Relaxed surfaces of Pt3AsIn (P-6m2)

Miller indices refer to the conventional cell with roughly a = 4.2 Å, c = 5.5 Å. A slab's termination, or an adsorbate's site, needn't be the most stable one. Unless it was free, the lattice is the bulk crystal's, which may come from another functional.

A (0001) slab (6 As, 6 In and 18 Pt atoms), relaxed in r2SCAN+rVV10 with the first 16 atoms held:
30
Lattice="4.2724 0 0 0 7.4 0 0 0 31.2024" pbc="T T F"
Pt 0 0 11.434
Pt 2.136 3.7 11.434
In 2.136 1.233 12.791
In 0 4.933 12.791
Pt 0 0 14.148
Pt 2.136 3.7 14.148
Pt 2.136 1.233 15.601
As 0 2.467 15.601
Pt 0 4.933 15.601
As 2.136 6.167 15.601
Pt 0 0 17.055
Pt 2.136 3.7 17.055
In 2.136 1.233 18.412
In 0 4.933 18.412
Pt 0 0 19.769
Pt 2.136 3.7 19.769
In 2.136 0.103 7.107
As 2.136 4.464 8.644
Pt 0 0.367 8.695
Pt 2.136 2.035 9.175
Pt 0 4.874 9.934
Pt 2.136 6.615 9.879
As 0 2.307 10.426
As 2.136 6.007 20.777
Pt 2.136 1.174 21.269
Pt 0 2.915 21.323
Pt 0 5.735 22.027
Pt 2.136 4.067 22.508
As 0 0.764 22.558
In 0 3.803 24.095

A (0001) slab (3 As, 3 In and 9 Pt atoms), relaxed in r2SCAN+rVV10 with the first 7 atoms held:
15
Lattice="4.2724 0 0 -2.1362 3.7 0 0 0 29.8453" pbc="T T F"
Pt 0 0 11.434
In 2.136 1.233 12.791
Pt 0 0 14.148
Pt 2.136 1.233 15.601
As 0 2.467 15.601
Pt 0 0 17.055
In 2.136 1.233 18.412
In 2.136 1.233 7.183
Pt 0 0 8.242
Pt 2.136 1.233 9.896
As 0 2.467 10.305
Pt 0 0 19.71
Pt 2.136 1.233 21.144
Pt 0 0 22.319
As 0 2.467 22.809

A (10-12) slab (6 As, 6 In and 18 Pt atoms), relaxed in r2SCAN+rVV10 with the first 10 atoms held:
30
Lattice="4.2724 0 0 0 9.2927 0 0 0 26.276" pbc="T T F"
As 2.136 2.418 11.646
Pt 2.136 8.867 11.981
Pt 0 4.279 12.057
Pt 0 1.436 12.392
In 2.136 6.082 12.392
As 0 8.764 13.884
Pt 0 5.921 14.219
Pt 2.136 1.332 14.295
In 0 3.135 14.63
Pt 2.136 7.782 14.63
As 2.136 6.815 7.156
Pt 2.136 4.371 7.354
As 0 3.371 7.483
Pt 0 5.848 8.203
Pt 0 8.662 8.365
In 2.136 0.753 9.057
Pt 0 2.326 9.633
Pt 2.136 7.001 9.588
Pt 2.136 4.222 10.097
In 0 7.835 10.862
As 2.136 5.483 15.54
Pt 2.136 3.215 16.325
Pt 0 7.439 16.515
In 2.136 0.124 16.83
Pt 2.136 5.625 17.884
Pt 0 3.955 18.238
Pt 0 0.237 18.417
Pt 2.136 2.134 18.719
In 0 6.823 19.106
As 0 2.204 19.881

A (11-21) slab (6 As, 6 In and 18 Pt atoms), relaxed in r2SCAN+rVV10 with the first 13 atoms held:
30
Lattice="7.0602 0 0 3.1822 6.3024 0 0 0 25.8048" pbc="T T F"
Pt 7.793 4.795 10.647
Pt 4.475 1.305 11.164
As 3.182 3.406 11.164
Pt 10.107 6.219 11.68
In 6.712 2.682 12.162
Pt 2.025 1.246 12.644
Pt 8.95 4.059 13.161
As 7.657 6.16 13.161
Pt 4.339 2.67 13.677
In 4.127 5.436 14.159
Pt 6.5 4 14.641
Pt 3.182 0.51 15.157
As 1.889 2.611 15.157
As 4.578 3.342 7.273
Pt 5.026 5.652 8.121
As 7.55 5.328 8.201
In 1.125 1.981 8.307
Pt 3.769 1.408 8.522
Pt 2.724 4.021 8.717
Pt 6.337 0.353 9.086
Pt 5.92 3.09 9.365
In 5.363 5.693 10.704
Pt 8.888 5.839 15.378
In 5.455 2.088 16.215
Pt 0.791 0.815 16.582
Pt 7.678 3.892 17.09
Pt 2.999 2.274 17.441
As 6.236 6.003 17.552
In 2.865 5.025 17.813
Pt 5.165 3.911 18.103

A (10-13) slab (7 As, 7 In and 21 Pt atoms), relaxed in r2SCAN+rVV10 with the first 12 atoms held:
35
Lattice="4.2724 0 0 2.1362 12.442 0 0 0 25.9442" pbc="T T F"
Pt 4.272 9.48 11.252
Pt 4.272 12.337 11.435
In 4.272 1.608 12.088
Pt 4.272 4.422 12.185
As 4.272 7.279 12.367
Pt 2.136 6.179 12.924
Pt 2.136 9.036 13.106
In 4.272 10.749 13.76
Pt 2.136 1.121 13.856
As 2.136 3.978 14.038
Pt 4.272 2.878 14.595
Pt 4.272 5.735 14.778
As 2.134 0.358 7.265
Pt 4.27 1.408 7.425
As 4.27 4.127 7.367
Pt 2.134 3.016 7.947
Pt 2.137 5.687 8.413
As 2.136 10.019 8.938
Pt 4.272 11.105 9.008
In 4.273 6.988 9.154
Pt 4.272 0.037 9.813
Pt 4.272 2.886 9.751
Pt 2.136 8.05 10.294
In 2.136 4.249 10.618
As 4.274 0.47 15.096
In 2.141 7.541 15.404
Pt 2.137 10.48 15.413
Pt 2.171 4.028 16.423
Pt 4.278 7.603 16.99
Pt 4.278 10.928 17.337
Pt 4.278 0.041 17.413
In 2.142 1.648 17.534
In 4.307 5.027 17.541
Pt 2.142 9.212 17.746
As 4.278 9.119 18.907
